Relaxed structures: MnRhCoGa

Films of MnRhCoGa with (110) faces were cut to different thicknesses. Each has the bulk's composition, and bare surfaces. The in-plane lattice was held at the bulk's, and all atoms relaxed.

The (110) surface of MnRhCoGa (F-43m), 4.1 Å film, spin-polarized, relaxed in PBEsol:
8
Lattice="5.8207 0 0 0 4.1158 0 0 0 15.0579" pbc="T T F"
Mn 2.979 2.058 6.426
Ga 5.745 2.058 6.372
Rh 1.416 0 6.56
Co 4.412 0 6.724
Co 1.502 2.058 8.334
Rh 4.326 2.058 8.498
Mn 0.069 0 8.632
Ga 2.835 0 8.686

The (110) surface of MnRhCoGa (F-43m), 4.1 Å film, spin-polarized, relaxed in r2SCAN (doubtful):
8
Lattice="5.8872 0 0 0 4.1629 0 0 0 15.0579" pbc="T T F"
Mn 2.947 2.081 6.129
Ga 5.873 2.081 6.3
Rh 1.378 0 6.706
Co 4.52 0 6.742
Co 1.576 2.081 8.316
Rh 4.322 2.081 8.352
Ga 2.93 0 8.758
Mn 0.003 0 8.929

The (110) surface of MnRhCoGa (F-43m), 6.2 Å film, spin-polarized, relaxed in PBEsol:
12
Lattice="5.8207 0 0 0 4.1158 0 0 0 17.1158" pbc="T T F"
Ga 5.783 2.058 6.385
Mn 2.932 2.058 6.482
Rh 1.407 0 6.561
Co 4.439 0 6.666
Mn 0.019 0 8.558
Ga 2.89 0 8.558
Co 1.422 2.058 8.558
Rh 4.381 2.058 8.558
Co 4.439 0 10.45
Rh 1.407 0 10.555
Mn 2.932 2.058 10.634
Ga 5.783 2.058 10.731

The (110) surface of MnRhCoGa (F-43m), 6.2 Å film, spin-polarized, relaxed in r2SCAN (doubtful):
12
Lattice="5.8872 0 0 0 4.1629 0 0 0 17.1158" pbc="T T F"
Ga 0 2.081 6.428
Mn 2.927 2.081 6.387
Rh 1.425 0 6.476
Co 4.479 0 6.605
Mn 0.085 0 8.558
Ga 2.872 0 8.558
Co 1.48 2.081 8.558
Rh 4.391 2.081 8.558
Co 4.479 0 10.51
Rh 1.425 0 10.64
Ga 0 2.081 10.688
Mn 2.927 2.081 10.729

The (110) surface of MnRhCoGa (F-43m), 8.2 Å film, spin-polarized, relaxed in PBEsol:
16
Lattice="5.8207 0 0 0 4.1158 0 0 0 19.1738" pbc="T T F"
Ga 5.785 2.058 6.377
Mn 2.932 2.058 6.462
Rh 1.418 0 6.571
Co 4.422 0 6.667
Co 1.446 2.058 8.541
Rh 4.37 2.058 8.546
Mn 0.011 0 8.572
Ga 2.898 0 8.581
Rh 1.46 0 10.628
Co 4.357 0 10.632
Mn 2.922 2.058 10.602
Ga 5.809 2.058 10.593
Co 1.512 2.058 12.507
Rh 4.328 2.058 12.603
Mn 0.022 0 12.711
Ga 2.874 0 12.797

The (110) surface of MnRhCoGa (F-43m), 8.2 Å film, spin-polarized, relaxed in r2SCAN:
16
Lattice="5.8872 0 0 0 4.1629 0 0 0 19.1738" pbc="T T F"
Mn 2.961 2.081 6.426
Ga 5.871 2.081 6.432
Rh 1.404 0 6.478
Co 4.478 0 6.539
Ga 2.931 0 8.53
Co 1.476 2.081 8.533
Rh 4.416 2.081 8.55
Mn 0.012 0 8.556
Rh 1.473 0 10.624
Co 4.419 0 10.641
Mn 2.955 2.081 10.618
Ga 5.874 2.081 10.644
Co 1.535 2.081 12.634
Mn 0.018 0 12.748
Ga 2.928 0 12.742
Rh 4.347 2.081 12.696
